Relaxed structures from a DFT study of these cases:
- Ge2H6 adsorbed on bare Ge(100), with buckled dimers (p(2×2))
- the reaction Ge2H6 → GeH2(GeH3)* + H* on bare Ge(100), with buckled dimers (p(2×2))
- the reaction Ge2H6 → GeH3* + GeH3* on bare Ge(100), with buckled dimers (p(2×2))

They can include metastable forms and reference structures, such as a clean host or a free molecule. Learned potentials proposed many of the starting structures, and made any amorphous part.

A slab (Ge58H22), relaxed in r2SCAN+rVV10 with the first 32 atoms held:
80
Lattice="11.3135 0 0 0 11.3135 0 0 0 30" pbc="T T F"
H 3.683 0.842 6.007
H 9.322 0.855 6
H 4.815 1.974 6.007
H 10.459 1.992 6
H 0.855 3.665 6
H 6.498 3.683 6.007
H 1.992 4.802 6
H 7.63 4.815 6.007
H 3.665 6.511 6
H 9.34 6.498 6.007
H 4.802 7.648 6
H 10.472 7.63 6.007
H 0.842 9.34 6.007
H 6.511 9.322 6
H 1.974 10.472 6.007
H 7.648 10.459 6
Ge 2.828 0 6.938
Ge 8.485 0 6.938
Ge 0 2.828 6.938
Ge 5.657 2.828 6.938
Ge 2.828 5.657 6.938
Ge 8.485 5.657 6.938
Ge 0 8.485 6.938
Ge 5.657 8.485 6.938
Ge 1.414 1.414 8.352
Ge 7.071 1.414 8.352
Ge 4.243 4.243 8.352
Ge 9.899 4.243 8.352
Ge 1.414 7.071 8.352
Ge 7.071 7.071 8.352
Ge 4.243 9.899 8.352
Ge 9.899 9.899 8.352
Ge 11.3 0.008 9.756
Ge 8.528 2.784 9.761
Ge 2.785 2.873 9.758
Ge 0.009 5.646 9.758
Ge 5.649 5.667 9.758
Ge 2.874 8.441 9.759
Ge 8.441 8.53 9.759
Ge 5.664 11.306 9.76
Ge 4.216 1.436 11.078
Ge 7.088 4.22 11.08
Ge 9.875 7.089 11.076
Ge 1.43 9.877 11.072
Ge 9.92 1.39 11.262
Ge 1.394 4.264 11.261
Ge 4.269 7.052 11.262
Ge 7.051 9.922 11.262
Ge 5.665 2.819 12.461
Ge 8.486 5.654 12.466
Ge 0.005 8.474 12.458
Ge 2.822 11.304 12.452
Ge 0.008 2.817 12.717
Ge 2.842 5.649 12.714
Ge 5.66 8.49 12.723
Ge 8.488 11.309 12.724
Ge 7.094 1.571 14.039
Ge 9.885 9.738 14.046
Ge 4.08 9.89 14.023
Ge 1.581 1.445 14.058
Ge 4.214 4.076 14.055
Ge 9.755 4.203 14.05
Ge 7.227 7.102 14.06
Ge 1.468 7.223 14.052
Ge 6.35 4.959 14.825
Ge 10.649 6.334 14.827
Ge 0.71 10.616 14.831
Ge 4.994 0.666 14.947
Ge 8.034 3.272 15.649
Ge 8.963 8.019 15.647
Ge 3.254 2.408 15.699
Ge 2.409 8.936 15.652
H 6.183 9.194 16.513
H 9.218 0.184 16.59
H 5.486 0.25 16.739
Ge 6.284 10.381 17.459
Ge 8.504 11.197 17.9
H 8.386 1.149 18.737
H 5.446 10.135 18.711
H 9.256 10.124 18.675

A slab (Ge58H22), relaxed in r2SCAN+rVV10 with the first 32 atoms held:
80
Lattice="11.3135 0 0 0 11.3135 0 0 0 30" pbc="T T F"
H 3.683 0.842 6.007
H 9.322 0.855 6
H 4.815 1.974 6.007
H 10.459 1.992 6
H 0.855 3.665 6
H 6.498 3.683 6.007
H 1.992 4.802 6
H 7.63 4.815 6.007
H 3.665 6.511 6
H 9.34 6.498 6.007
H 4.802 7.648 6
H 10.472 7.63 6.007
H 0.842 9.34 6.007
H 6.511 9.322 6
H 1.974 10.472 6.007
H 7.648 10.459 6
Ge 2.828 0 6.938
Ge 8.485 0 6.938
Ge 0 2.828 6.938
Ge 5.657 2.828 6.938
Ge 2.828 5.657 6.938
Ge 8.485 5.657 6.938
Ge 0 8.485 6.938
Ge 5.657 8.485 6.938
Ge 1.414 1.414 8.352
Ge 7.071 1.414 8.352
Ge 4.243 4.243 8.352
Ge 9.899 4.243 8.352
Ge 1.414 7.071 8.352
Ge 7.071 7.071 8.352
Ge 4.243 9.899 8.352
Ge 9.899 9.899 8.352
Ge 11.299 0.007 9.756
Ge 8.528 2.785 9.763
Ge 2.784 2.873 9.756
Ge 0.01 5.645 9.758
Ge 5.65 5.67 9.757
Ge 2.873 8.443 9.762
Ge 8.441 8.53 9.759
Ge 5.665 11.305 9.76
Ge 4.217 1.437 11.075
Ge 7.089 4.227 11.079
Ge 9.877 7.089 11.075
Ge 1.426 9.878 11.076
Ge 9.919 1.386 11.263
Ge 1.395 4.262 11.26
Ge 4.272 7.054 11.263
Ge 7.052 9.92 11.263
Ge 5.665 2.825 12.453
Ge 8.492 5.655 12.468
Ge 0.001 8.473 12.464
Ge 2.822 11.306 12.45
Ge 0.011 2.81 12.714
Ge 2.847 5.647 12.71
Ge 5.663 8.491 12.729
Ge 8.486 11.305 12.729
Ge 7.08 1.574 14.025
Ge 9.757 4.19 14.047
Ge 1.476 7.219 14.046
Ge 4.076 9.899 14.021
Ge 1.584 1.443 14.061
Ge 4.214 4.074 14.054
Ge 7.233 7.097 14.064
Ge 9.883 9.734 14.059
Ge 6.351 4.955 14.823
Ge 10.669 6.311 14.823
Ge 0.713 10.611 14.832
Ge 4.983 0.678 14.963
Ge 8.03 3.264 15.64
Ge 3.244 2.421 15.711
Ge 8.986 7.989 15.654
Ge 2.411 8.931 15.651
H 6.706 9.587 15.738
H 5.568 0.222 16.721
H 9.511 0.409 16.679
Ge 6.598 10.337 17.055
Ge 8.646 11.311 17.863
H 5.825 9.502 18.072
H 8.32 1.205 18.729
H 9.359 10.248 18.691

A slab (Ge58H22), relaxed in r2SCAN+rVV10 with the first 32 atoms held:
80
Lattice="11.3135 0 0 0 11.3135 0 0 0 30" pbc="T T F"
H 3.683 0.842 6.007
H 9.322 0.855 6
H 4.815 1.974 6.007
H 10.459 1.992 6
H 0.855 3.665 6
H 6.498 3.683 6.007
H 1.992 4.802 6
H 7.63 4.815 6.007
H 3.665 6.511 6
H 9.34 6.498 6.007
H 4.802 7.648 6
H 10.472 7.63 6.007
H 0.842 9.34 6.007
H 6.511 9.322 6
H 1.974 10.472 6.007
H 7.648 10.459 6
Ge 2.828 0 6.938
Ge 8.485 0 6.938
Ge 0 2.828 6.938
Ge 5.657 2.828 6.938
Ge 2.828 5.657 6.938
Ge 8.485 5.657 6.938
Ge 0 8.485 6.938
Ge 5.657 8.485 6.938
Ge 1.414 1.414 8.352
Ge 7.071 1.414 8.352
Ge 4.243 4.243 8.352
Ge 9.899 4.243 8.352
Ge 1.414 7.071 8.352
Ge 7.071 7.071 8.352
Ge 4.243 9.899 8.352
Ge 9.899 9.899 8.352
Ge 11.303 0.009 9.758
Ge 8.53 2.785 9.758
Ge 2.785 2.874 9.758
Ge 0.011 5.65 9.758
Ge 5.65 5.665 9.76
Ge 2.873 8.441 9.759
Ge 8.441 8.528 9.761
Ge 5.665 11.301 9.756
Ge 4.222 1.433 11.072
Ge 7.095 4.219 11.079
Ge 9.879 7.091 11.08
Ge 1.433 9.876 11.077
Ge 9.92 1.394 11.261
Ge 1.395 4.269 11.262
Ge 4.265 7.051 11.262
Ge 7.047 9.921 11.262
Ge 2.818 0.008 12.457
Ge 5.647 2.828 12.453
Ge 8.479 5.668 12.462
Ge 11.311 8.488 12.468
Ge 8.474 0.009 12.717
Ge 11.305 2.842 12.715
Ge 2.832 5.661 12.723
Ge 5.652 8.489 12.723
Ge 4.231 4.083 14.027
Ge 7.228 7.094 14.039
Ge 4.079 9.884 14.046
Ge 1.566 1.467 14.051
Ge 7.099 1.582 14.056
Ge 9.732 4.212 14.056
Ge 1.443 7.226 14.061
Ge 9.859 9.755 14.054
Ge 4.957 0.709 14.83
Ge 10.614 6.349 14.828
Ge 0.679 10.647 14.829
Ge 6.322 4.995 14.946
Ge 2.364 8.961 15.645
Ge 3.278 2.406 15.653
Ge 8.061 3.253 15.699
Ge 8.927 8.035 15.65
H 3.529 6.165 16.612
H 5.852 9.206 16.569
H 5.912 5.503 16.739
Ge 4.754 6.288 17.505
Ge 5.552 8.523 17.895
H 4.471 9.289 18.646
H 6.816 8.435 18.74
H 4.575 5.458 18.773

A slab (Ge58H22), relaxed in r2SCAN+rVV10 with the first 32 atoms held:
80
Lattice="11.3135 0 0 0 11.3135 0 0 0 30" pbc="T T F"
H 3.683 0.842 6.007
H 9.322 0.855 6
H 4.815 1.974 6.007
H 10.459 1.992 6
H 0.855 3.665 6
H 6.498 3.683 6.007
H 1.992 4.802 6
H 7.63 4.815 6.007
H 3.665 6.511 6
H 9.34 6.498 6.007
H 4.802 7.648 6
H 10.472 7.63 6.007
H 0.842 9.34 6.007
H 6.511 9.322 6
H 1.974 10.472 6.007
H 7.648 10.459 6
Ge 2.828 0 6.938
Ge 8.485 0 6.938
Ge 0 2.828 6.938
Ge 5.657 2.828 6.938
Ge 2.828 5.657 6.938
Ge 8.485 5.657 6.938
Ge 0 8.485 6.938
Ge 5.657 8.485 6.938
Ge 1.414 1.414 8.352
Ge 7.071 1.414 8.352
Ge 4.243 4.243 8.352
Ge 9.899 4.243 8.352
Ge 1.414 7.071 8.352
Ge 7.071 7.071 8.352
Ge 4.243 9.899 8.352
Ge 9.899 9.899 8.352
Ge 11.301 0.002 9.758
Ge 8.528 2.788 9.759
Ge 2.791 2.866 9.758
Ge 0.018 5.639 9.758
Ge 5.652 5.673 9.754
Ge 2.867 8.443 9.76
Ge 8.438 8.532 9.756
Ge 5.66 11.31 9.768
Ge 4.212 1.438 11.101
Ge 7.075 4.215 11.076
Ge 9.88 7.089 11.06
Ge 1.442 9.89 11.089
Ge 9.917 1.386 11.254
Ge 1.403 4.255 11.261
Ge 4.27 7.056 11.253
Ge 7.053 9.919 11.266
Ge 8.493 5.655 12.438
Ge 5.681 2.816 12.473
Ge 11.302 8.476 12.452
Ge 2.847 11.281 12.491
Ge 8.45 0.038 12.724
Ge 0.028 2.787 12.707
Ge 2.872 5.631 12.707
Ge 5.622 8.521 12.724
Ge 9.737 4.152 14.008
Ge 7.124 7.022 14.001
Ge 1.517 7.241 14.014
Ge 9.943 9.856 14.018
Ge 1.617 1.46 14.081
Ge 7.009 1.541 14.062
Ge 4.202 4.042 14.076
Ge 4.135 9.96 14.086
Ge 10.785 6.197 14.775
Ge 6.346 4.871 14.853
Ge 0.787 10.63 14.859
Ge 9.043 7.925 15.241
Ge 5.109 0.566 15.283
Ge 8.064 3.212 15.642
Ge 3.298 2.363 15.734
Ge 2.446 8.913 15.653
H 7.496 10.62 17.088
Ge 6.07 11.11 17.371
Ge 8.865 7.967 17.663
H 5.289 9.944 17.978
H 7.411 7.956 18.113
H 9.554 6.7 18.172
H 9.586 9.186 18.225
H 6.169 0.907 18.416

A slab (Ge58H22), relaxed in r2SCAN+rVV10 with the first 32 atoms held:
80
Lattice="11.3135 0 0 0 11.3135 0 0 0 30" pbc="T T F"
H 3.683 0.842 6.007
H 9.322 0.855 6
H 4.815 1.974 6.007
H 10.459 1.992 6
H 0.855 3.665 6
H 6.498 3.683 6.007
H 1.992 4.802 6
H 7.63 4.815 6.007
H 3.665 6.511 6
H 9.34 6.498 6.007
H 4.802 7.648 6
H 10.472 7.63 6.007
H 0.842 9.34 6.007
H 6.511 9.322 6
H 1.974 10.472 6.007
H 7.648 10.459 6
Ge 2.828 0 6.938
Ge 8.485 0 6.938
Ge 0 2.828 6.938
Ge 5.657 2.828 6.938
Ge 2.828 5.657 6.938
Ge 8.485 5.657 6.938
Ge 0 8.485 6.938
Ge 5.657 8.485 6.938
Ge 1.414 1.414 8.352
Ge 7.071 1.414 8.352
Ge 4.243 4.243 8.352
Ge 9.899 4.243 8.352
Ge 1.414 7.071 8.352
Ge 7.071 7.071 8.352
Ge 4.243 9.899 8.352
Ge 9.899 9.899 8.352
Ge 11.301 0.009 9.758
Ge 8.529 2.782 9.759
Ge 2.785 2.874 9.76
Ge 0.012 5.648 9.757
Ge 5.65 5.663 9.76
Ge 2.872 8.44 9.758
Ge 8.441 8.53 9.761
Ge 5.665 11.306 9.759
Ge 4.222 1.438 11.08
Ge 7.093 4.215 11.08
Ge 9.882 7.091 11.075
Ge 1.43 9.875 11.074
Ge 9.92 1.391 11.264
Ge 1.391 4.263 11.263
Ge 4.265 7.05 11.259
Ge 7.051 9.926 11.263
Ge 2.816 0.003 12.453
Ge 5.649 2.832 12.472
Ge 8.488 5.661 12.451
Ge 11.31 8.488 12.468
Ge 8.478 0.01 12.729
Ge 11.304 2.833 12.722
Ge 2.829 5.658 12.716
Ge 5.655 8.491 12.714
Ge 4.214 4.089 14.043
Ge 7.231 7.091 14.012
Ge 4.085 9.885 14.036
Ge 1.562 1.446 14.055
Ge 7.106 1.587 14.076
Ge 9.731 4.212 14.057
Ge 1.45 7.224 14.053
Ge 9.863 9.75 14.065
Ge 4.96 0.71 14.83
Ge 10.624 6.345 14.82
Ge 6.305 5.016 14.938
Ge 0.693 10.62 14.85
Ge 8.923 8.014 15.638
Ge 3.27 2.396 15.657
Ge 8.046 3.284 15.709
Ge 2.399 8.929 15.651
H 5.912 9.228 16.39
H 5.693 5.778 16.579
Ge 5.791 8.809 17.849
Ge 5.435 6.43 18.001
H 4.003 6.023 18.322
H 4.599 9.516 18.485
H 7.071 9.156 18.595
H 6.409 5.709 18.924

A slab (Ge58H22), relaxed in r2SCAN+rVV10 with the first 32 atoms held:
80
Lattice="11.3135 0 0 0 11.3135 0 0 0 30" pbc="T T F"
H 3.683 0.842 6.007
H 9.322 0.855 6
H 4.815 1.974 6.007
H 10.459 1.992 6
H 0.855 3.665 6
H 6.498 3.683 6.007
H 1.992 4.802 6
H 7.63 4.815 6.007
H 3.665 6.511 6
H 9.34 6.498 6.007
H 4.802 7.648 6
H 10.472 7.63 6.007
H 0.842 9.34 6.007
H 6.511 9.322 6
H 1.974 10.472 6.007
H 7.648 10.459 6
Ge 2.828 0 6.938
Ge 8.485 0 6.938
Ge 0 2.828 6.938
Ge 5.657 2.828 6.938
Ge 2.828 5.657 6.938
Ge 8.485 5.657 6.938
Ge 0 8.485 6.938
Ge 5.657 8.485 6.938
Ge 1.414 1.414 8.352
Ge 7.071 1.414 8.352
Ge 4.243 4.243 8.352
Ge 9.899 4.243 8.352
Ge 1.414 7.071 8.352
Ge 7.071 7.071 8.352
Ge 4.243 9.899 8.352
Ge 9.899 9.899 8.352
Ge 11.305 0.013 9.757
Ge 8.526 2.785 9.755
Ge 2.784 2.873 9.764
Ge 0.017 5.642 9.761
Ge 5.643 5.666 9.755
Ge 2.865 8.446 9.755
Ge 8.454 8.519 9.759
Ge 5.662 11.309 9.765
Ge 4.216 1.441 11.096
Ge 7.089 4.225 11.069
Ge 9.897 7.09 11.086
Ge 1.438 9.89 11.078
Ge 4.248 7.045 11.25
Ge 7.057 9.911 11.248
Ge 9.924 1.402 11.257
Ge 1.392 4.256 11.276
Ge 8.516 5.617 12.436
Ge 5.673 2.831 12.476
Ge 0.049 8.467 12.457
Ge 2.834 11.304 12.485
Ge 8.477 0.009 12.7
Ge 11.303 2.824 12.742
Ge 2.824 5.662 12.732
Ge 5.636 8.494 12.685
Ge 7.136 7.002 13.953
Ge 9.946 9.809 13.996
Ge 1.559 1.43 14.076
Ge 7.101 1.552 14.071
Ge 4.188 4.071 14.069
Ge 9.728 4.226 14.054
Ge 1.431 7.228 14.06
Ge 4.084 9.837 14.075
Ge 4.958 0.664 14.826
Ge 6.338 4.882 14.859
Ge 0.754 10.596 14.906
Ge 10.794 6.181 15.155
Ge 9.004 7.917 15.258
Ge 3.274 2.357 15.675
Ge 8.071 3.242 15.684
Ge 2.406 8.857 15.741
H 11.013 5.522 16.665
H 6.95 9.566 17.051
Ge 8.133 8.654 17.39
Ge 0.332 6.967 17.605
H 1.468 5.934 17.926
H 7.623 7.462 18.193
H 9.156 9.44 18.198
H 10.559 6.419 18.603

A slab (Ge58H22), relaxed in r2SCAN+rVV10 with the first 32 atoms held:
80
Lattice="11.3135 0 0 0 11.3135 0 0 0 30" pbc="T T F"
H 3.683 0.842 6.007
H 9.322 0.855 6
H 4.815 1.974 6.007
H 10.459 1.992 6
H 0.855 3.665 6
H 6.498 3.683 6.007
H 1.992 4.802 6
H 7.63 4.815 6.007
H 3.665 6.511 6
H 9.34 6.498 6.007
H 4.802 7.648 6
H 10.472 7.63 6.007
H 0.842 9.34 6.007
H 6.511 9.322 6
H 1.974 10.472 6.007
H 7.648 10.459 6
Ge 2.828 0 6.938
Ge 8.485 0 6.938
Ge 0 2.828 6.938
Ge 5.657 2.828 6.938
Ge 2.828 5.657 6.938
Ge 8.485 5.657 6.938
Ge 0 8.485 6.938
Ge 5.657 8.485 6.938
Ge 1.414 1.414 8.352
Ge 7.071 1.414 8.352
Ge 4.243 4.243 8.352
Ge 9.899 4.243 8.352
Ge 1.414 7.071 8.352
Ge 7.071 7.071 8.352
Ge 4.243 9.899 8.352
Ge 9.899 9.899 8.352
Ge 11.312 0.008 9.765
Ge 8.524 2.79 9.761
Ge 2.784 2.874 9.754
Ge 0.006 5.649 9.759
Ge 5.638 5.673 9.759
Ge 2.867 8.447 9.767
Ge 8.448 8.517 9.755
Ge 5.67 11.301 9.752
Ge 4.22 1.429 11.064
Ge 7.098 4.246 11.074
Ge 9.892 7.103 11.089
Ge 1.431 9.877 11.104
Ge 7.052 9.909 11.242
Ge 9.922 1.398 11.259
Ge 1.395 4.264 11.255
Ge 4.25 7.048 11.272
Ge 5.646 2.842 12.423
Ge 2.84 0.014 12.48
Ge 8.5 5.655 12.459
Ge 0.024 8.469 12.492
Ge 0.012 2.823 12.717
Ge 2.786 5.676 12.733
Ge 5.67 8.48 12.711
Ge 8.522 11.262 12.695
Ge 7.011 1.442 13.958
Ge 4.171 4.057 14
Ge 9.882 4.36 14.009
Ge 7.291 7.143 14.027
Ge 1.556 1.43 14.077
Ge 1.353 7.186 14.084
Ge 9.865 9.702 14.088
Ge 4.078 9.824 14.065
Ge 0.696 10.584 14.837
Ge 4.888 0.656 14.868
Ge 6.201 5.118 14.851
Ge 7.962 3.352 15.162
Ge 10.747 6.25 15.313
Ge 2.367 8.883 15.643
Ge 3.255 2.41 15.673
Ge 8.92 8.027 15.738
H 5.871 5.414 16.703
H 11.237 5.703 16.676
Ge 7.952 3.167 17.585
H 7.436 1.819 18.086
Ge 6.34 4.874 18.151
H 9.279 3.484 18.268
H 5.021 4.44 18.78
H 6.862 6.144 18.812

A slab (Ge58H22), relaxed in r2SCAN+rVV10 with the first 32 atoms held:
80
Lattice="11.3135 0 0 0 11.3135 0 0 0 30" pbc="T T F"
H 3.683 0.842 6.007
H 9.322 0.855 6
H 4.815 1.974 6.007
H 10.459 1.992 6
H 0.855 3.665 6
H 6.498 3.683 6.007
H 1.992 4.802 6
H 7.63 4.815 6.007
H 3.665 6.511 6
H 9.34 6.498 6.007
H 4.802 7.649 6
H 10.472 7.63 6.007
H 0.842 9.34 6.007
H 6.511 9.322 6
H 1.974 10.472 6.007
H 7.649 10.459 6
Ge 2.828 0 6.938
Ge 8.485 0 6.938
Ge 0 2.828 6.938
Ge 5.657 2.828 6.938
Ge 2.828 5.657 6.938
Ge 8.485 5.657 6.938
Ge 0 8.485 6.938
Ge 5.657 8.485 6.938
Ge 1.414 1.414 8.352
Ge 7.071 1.414 8.352
Ge 4.243 4.243 8.352
Ge 9.899 4.243 8.352
Ge 1.414 7.071 8.352
Ge 7.071 7.071 8.352
Ge 4.243 9.899 8.352
Ge 9.899 9.899 8.352
Ge 11.307 0.01 9.759
Ge 8.531 2.784 9.76
Ge 2.784 2.873 9.76
Ge 0.008 5.649 9.761
Ge 5.644 5.665 9.757
Ge 2.872 8.441 9.762
Ge 8.441 8.53 9.759
Ge 5.666 11.303 9.759
Ge 4.218 1.432 11.077
Ge 7.087 4.22 11.073
Ge 9.874 7.094 11.08
Ge 1.433 9.878 11.082
Ge 9.926 1.394 11.263
Ge 1.395 4.265 11.263
Ge 4.264 7.047 11.263
Ge 7.051 9.921 11.262
Ge 5.663 2.815 12.459
Ge 8.481 5.646 12.454
Ge 0.011 8.476 12.464
Ge 2.83 11.311 12.469
Ge 0.004 2.832 12.724
Ge 2.832 5.652 12.726
Ge 5.665 8.475 12.718
Ge 8.499 11.305 12.716
Ge 4.229 4.082 14.047
Ge 9.738 4.233 14.025
Ge 1.438 7.227 14.043
Ge 1.57 1.445 14.063
Ge 7.123 1.564 14.053
Ge 7.239 7.102 14.059
Ge 9.873 9.732 14.057
Ge 4.097 9.857 14.054
Ge 4.99 0.676 14.831
Ge 6.367 4.961 14.832
Ge 0.696 10.615 14.83
Ge 10.651 6.32 14.95
Ge 3.306 2.364 15.647
Ge 8.064 3.279 15.653
Ge 8.912 8.062 15.701
Ge 2.379 8.925 15.655
H 0.48 3.504 16.579
H 3.549 5.795 16.614
H 11.157 5.892 16.736
Ge 0.606 4.713 17.495
Ge 2.841 5.487 17.927
H 3.589 4.396 18.682
H 11.07 4.521 18.748
H 2.744 6.743 18.783

A slab (Ge58H22), relaxed in r2SCAN+rVV10 with the first 32 atoms held:
80
Lattice="11.3135 0 0 0 11.3135 0 0 0 30" pbc="T T F"
H 3.683 0.842 6.007
H 9.322 0.855 6
H 4.815 1.974 6.007
H 10.459 1.992 6
H 0.855 3.665 6
H 6.498 3.683 6.007
H 1.992 4.802 6
H 7.63 4.815 6.007
H 3.665 6.511 6
H 9.34 6.498 6.007
H 4.802 7.648 6
H 10.472 7.63 6.007
H 0.842 9.34 6.007
H 6.511 9.322 6
H 1.974 10.472 6.007
H 7.648 10.459 6
Ge 2.828 0 6.938
Ge 8.485 0 6.938
Ge 0 2.828 6.938
Ge 5.657 2.828 6.938
Ge 2.828 5.657 6.938
Ge 8.485 5.657 6.938
Ge 0 8.485 6.938
Ge 5.657 8.485 6.938
Ge 1.414 1.414 8.352
Ge 7.071 1.414 8.352
Ge 4.243 4.243 8.352
Ge 9.899 4.243 8.352
Ge 1.414 7.071 8.352
Ge 7.071 7.071 8.352
Ge 4.243 9.899 8.352
Ge 9.899 9.899 8.352
Ge 11.305 0.014 9.757
Ge 8.525 2.787 9.758
Ge 2.784 2.873 9.762
Ge 0.015 5.642 9.76
Ge 5.643 5.665 9.758
Ge 2.869 8.445 9.758
Ge 8.449 8.521 9.756
Ge 5.662 11.309 9.764
Ge 4.216 1.439 11.092
Ge 7.085 4.222 11.076
Ge 9.886 7.086 11.078
Ge 1.434 9.885 11.076
Ge 9.928 1.405 11.259
Ge 1.397 4.26 11.274
Ge 4.251 7.043 11.259
Ge 7.056 9.914 11.251
Ge 8.513 5.616 12.438
Ge 0.04 8.458 12.442
Ge 5.665 2.825 12.477
Ge 2.83 11.305 12.476
Ge 8.483 0.008 12.7
Ge 11.305 2.835 12.74
Ge 2.821 5.666 12.74
Ge 5.649 8.489 12.7
Ge 7.166 7.013 13.983
Ge 9.955 9.805 13.987
Ge 1.573 1.451 14.07
Ge 7.113 1.559 14.07
Ge 4.202 4.082 14.071
Ge 9.758 4.263 14.05
Ge 1.396 7.216 14.052
Ge 4.097 9.86 14.068
Ge 4.973 0.686 14.849
Ge 6.361 4.886 14.863
Ge 0.769 10.608 14.869
Ge 10.844 6.128 15.238
Ge 9.07 7.898 15.264
Ge 3.279 2.376 15.68
Ge 8.099 3.249 15.665
Ge 2.41 8.875 15.666
H 7.201 9.665 17.241
Ge 8.311 8.632 17.438
Ge 0.045 5.6 17.543
H 1.141 4.536 17.588
H 7.752 7.454 18.232
H 9.45 9.277 18.224
H 10.118 5.063 18.251
H 0.532 6.846 18.279

A slab (Ge58H22), relaxed in r2SCAN+rVV10 with the first 32 atoms held:
80
Lattice="11.3135 0 0 0 11.3135 0 0 0 30" pbc="T T F"
H 3.683 0.842 6.007
H 9.322 0.855 6
H 4.815 1.974 6.007
H 10.459 1.992 6
H 0.855 3.665 6
H 6.498 3.683 6.007
H 1.992 4.802 6
H 7.63 4.815 6.007
H 3.665 6.511 6
H 9.34 6.498 6.007
H 4.802 7.648 6
H 10.472 7.63 6.007
H 0.842 9.34 6.007
H 6.511 9.322 6
H 1.974 10.472 6.007
H 7.648 10.459 6
Ge 2.828 0 6.938
Ge 8.485 0 6.938
Ge 0 2.828 6.938
Ge 5.657 2.828 6.938
Ge 2.828 5.657 6.938
Ge 8.485 5.657 6.938
Ge 0 8.485 6.938
Ge 5.657 8.485 6.938
Ge 1.414 1.414 8.352
Ge 7.071 1.414 8.352
Ge 4.243 4.243 8.352
Ge 9.899 4.243 8.352
Ge 1.414 7.071 8.352
Ge 7.071 7.071 8.352
Ge 4.243 9.899 8.352
Ge 9.899 9.899 8.352
Ge 11.305 0.013 9.757
Ge 8.525 2.787 9.758
Ge 2.784 2.874 9.762
Ge 0.015 5.642 9.76
Ge 5.643 5.665 9.757
Ge 2.869 8.445 9.758
Ge 8.449 8.521 9.756
Ge 5.662 11.309 9.764
Ge 4.217 1.44 11.091
Ge 7.086 4.223 11.076
Ge 9.886 7.087 11.078
Ge 1.434 9.884 11.076
Ge 9.928 1.405 11.259
Ge 1.397 4.26 11.274
Ge 4.252 7.043 11.259
Ge 7.057 9.914 11.251
Ge 8.513 5.618 12.438
Ge 0.04 8.458 12.442
Ge 5.666 2.825 12.477
Ge 2.83 11.306 12.475
Ge 8.483 0.007 12.701
Ge 11.305 2.835 12.739
Ge 2.821 5.666 12.739
Ge 5.649 8.489 12.7
Ge 9.757 4.263 14.048
Ge 7.166 7.013 13.984
Ge 9.956 9.804 13.989
Ge 1.574 1.451 14.07
Ge 7.113 1.559 14.07
Ge 4.203 4.082 14.07
Ge 1.396 7.214 14.052
Ge 4.096 9.86 14.066
Ge 4.972 0.687 14.848
Ge 6.362 4.884 14.862
Ge 0.771 10.607 14.867
Ge 10.843 6.126 15.236
Ge 9.071 7.897 15.265
Ge 3.279 2.376 15.679
Ge 8.1 3.248 15.664
Ge 2.411 8.874 15.665
H 7.379 9.786 17.307
Ge 0.054 5.583 17.536
Ge 8.354 8.619 17.458
H 0.997 4.382 17.566
H 0.738 6.765 18.217
H 7.648 7.479 18.188
H 10.098 5.236 18.309
H 9.552 9.08 18.284
